Relaxed surfaces of HfSc2Ge4Se9 (P-1)

Miller indices refer to the conventional cell with roughly a = 6.8 Å, b = 6.8 Å, c = 10.3 Å, alpha = 70.9°, beta = 90.0°, gamma = 120.0°. A slab's termination, or an adsorbate's site, needn't be the most stable one. Unless it was free, the lattice is the bulk crystal's, which may come from another functional.

A (-111) slab (8 Ge, 2 Hf, 4 Sc and 18 Se atoms), relaxed in r2SCAN+rVV10:
32
Lattice="6.8476 0 0 -0.0747 10.2271 0 0 0 26.1237" pbc="T T F"
Ge 4.33 4.32 7.696
Se 2.303 2.925 7.942
Se 3.238 6.597 8.6
Se 4.177 10.225 9.119
Ge 1.191 5.108 9.203
Se 5.416 3.608 9.844
Sc 2.098 8.745 9.902
Hf 3.203 2.146 10.25
Se 6.651 7.299 10.258
Se 1.073 0.721 10.841
Sc 4.37 5.811 10.906
Ge 5.271 9.583 11.313
Se 2.139 4.375 11.429
Se 3.229 8.033 12.077
Se 4.302 1.462 12.716
Ge 0.724 6.492 12.832
Ge 2.199 0.124 13.292
Se 5.468 5.154 13.408
Se 6.467 8.81 14.047
Se 0.784 2.241 14.695
Ge 4.424 7.26 14.811
Sc 5.4 0.805 15.218
Se 1.85 5.895 15.283
Hf 6.568 4.47 15.874
Se 3.044 9.544 15.866
Sc 0.75 8.098 16.222
Se 4.354 3.008 16.28
Ge 1.732 1.507 16.921
Se 5.518 6.618 17.005
Se 6.532 0.018 17.524
Se 0.619 3.69 18.181
Ge 5.441 2.295 18.428

A (011) slab (16 Ge, 4 Hf, 8 Sc and 36 Se atoms), relaxed in r2SCAN+rVV10:
64
Lattice="10.2273 0 0 4.3627 12.7807 0 0 0 26.7623" pbc="T T F"
Se 9.416 11.041 7.633
Ge 4.516 0.737 8.054
Ge 6.611 7.542 8.149
Se 5.83 9.895 8.271
Se 3.664 3.694 8.409
Se 10.312 2.31 8.898
Se 12.465 8.771 8.924
Ge 11.546 11.148 9.032
Ge 9.617 4.714 9.198
Se 6.562 1.574 9.541
Se 8.777 7.841 9.583
Sc 8.023 10.396 9.761
Sc 5.579 4.005 10.035
Se 3.019 0.315 10.055
Se 5.194 6.743 10.086
Hf 2.197 2.86 10.338
Hf 4.385 9.305 10.427
Se 11.575 5.428 10.714
Se 13.969 11.829 10.856
Sc 8.896 1.7 11.098
Sc 11.061 8.221 11.075
Se 8.092 4.279 11.223
Se 10.311 10.757 11.261
Ge 5.161 0.916 11.691
Ge 7.332 7.351 11.732
Se 6.555 9.747 11.969
Se 4.287 3.317 12.121
Se 0.82 2.217 12.552
Se 2.991 8.559 12.567
Ge 10.317 4.716 12.843
Ge 12.631 11.096 12.845
Se 7.372 1.132 13.374
Se 9.55 7.518 13.388
Ge 6.605 3.934 13.92
Ge 8.654 10.335 13.917
Se 3.703 0.092 14.195
Se 5.874 6.433 14.21
Se 2.407 5.333 14.641
Se 4.502 11.684 14.794
Ge 9.59 1.299 15.03
Ge 11.761 7.734 15.071
Se 8.829 4.371 15.539
Se 10.973 10.674 15.502
Sc 5.861 0.429 15.687
Sc 8.026 6.95 15.665
Se 7.316 9.602 15.906
Se 5.346 3.223 16.048
Hf 6.672 12.126 16.336
Hf 4.497 5.791 16.424
Se 1.5 1.907 16.676
Sc 11.343 4.645 16.727
Se 3.675 8.335 16.707
Sc 13.261 11.035 17.002
Se 8.144 0.81 17.18
Se 10.359 7.077 17.221
Ge 7.305 3.937 17.564
Ge 9.738 10.283 17.73
Se 8.819 12.66 17.838
Se 6.609 6.34 17.865
Se 3.03 4.956 18.353
Se 5.227 11.537 18.492
Ge 10.311 1.108 18.614
Ge 12.406 7.913 18.708
Se 11.869 10.39 19.129

A (010) slab (8 Ge, 2 Hf, 4 Sc and 18 Se atoms), relaxed in r2SCAN+rVV10:
32
Lattice="6.7524 0 0 0.1458 10.3352 0 0 0 26.4043" pbc="T T F"
Ge 2.69 5.813 7.633
Se 4.694 7.206 8.159
Se 3.634 3.698 8.629
Se 2.394 10.123 9.275
Sc 5.63 5.132 9.522
Se 1.341 6.486 9.738
Ge 4.352 1.101 10.052
Hf 3.485 8.037 10.402
Se 0.067 2.844 10.473
Ge 2.467 4.368 10.886
Se 5.66 9.415 11.014
Sc 1.104 0.513 11.543
Se 4.532 5.868 11.682
Se 3.246 1.911 12.335
Se 2.271 8.648 12.702
Ge 5.912 3.555 12.9
Ge 4.288 9.987 13.505
Se 1.176 4.894 13.702
Se 0.055 1.296 14.069
Se 5.668 7.674 14.722
Sc 2.197 2.693 14.861
Se 4.54 4.127 15.39
Ge 0.98 9.174 15.519
Se 3.234 0.363 15.931
Hf 6.714 5.505 16.002
Ge 5.702 2.106 16.353
Se 2.106 7.056 16.666
Sc 4.57 8.41 16.882
Se 1.053 3.419 17.129
Se 6.565 9.844 17.775
Se 5.506 6.336 18.246
Ge 0.757 7.729 18.771

A (10-1) slab (12 Ge, 3 Hf, 6 Sc and 27 Se atoms), relaxed in r2SCAN+rVV10:
48
Lattice="6.9196 0 0 0.2553 12.2637 0 0 0 30.6088" pbc="T T F"
Ge 2.209 5.139 7.754
Se 3.21 7.438 8.031
Se 4.405 3.87 8.267
Ge 5.325 6.184 8.801
Se 1.318 5.012 10.092
Se 2.448 1.294 10.278
Sc 2.647 7.269 10.567
Hf 3.499 3.629 10.725
Se 3.706 9.839 10.819
Se 4.762 6.01 11.259
Sc 4.736 12.252 11.416
Se 5.711 2.386 11.625
Ge 5.848 8.833 11.846
Se 7.033 11.107 12.274
Ge 1.366 1.438 12.677
Se 1.451 7.424 12.979
Se 2.456 3.68 13.268
Ge 2.357 9.725 13.425
Se 3.59 0.097 13.812
Ge 4.752 2.468 14.022
Se 4.982 8.672 14.227
Se 6.058 5.043 14.769
Sc 6.086 11.063 14.801
Se 0.059 1.284 15.304
Hf 0.187 7.415 15.304
Sc 1.207 3.768 15.808
Se 1.236 9.788 15.84
Se 2.312 6.159 16.382
Ge 2.287 0.1 16.587
Se 3.449 2.47 16.796
Ge 4.936 5.105 17.183
Se 4.837 11.15 17.341
Se 5.842 7.407 17.63
Ge 5.673 1.129 17.932
Se 0.26 3.724 18.335
Ge 1.446 5.998 18.763
Se 1.327 0.181 18.984
Sc 2.557 2.578 19.193
Se 2.532 8.82 19.35
Se 3.587 4.992 19.79
Hf 3.795 11.202 19.884
Sc 4.647 7.561 20.042
Se 4.59 1.274 20.331
Se 5.976 9.818 20.517
Ge 1.969 8.647 21.808
Se 2.889 10.961 22.342
Se 4.084 7.392 22.578
Ge 5.084 9.692 22.855
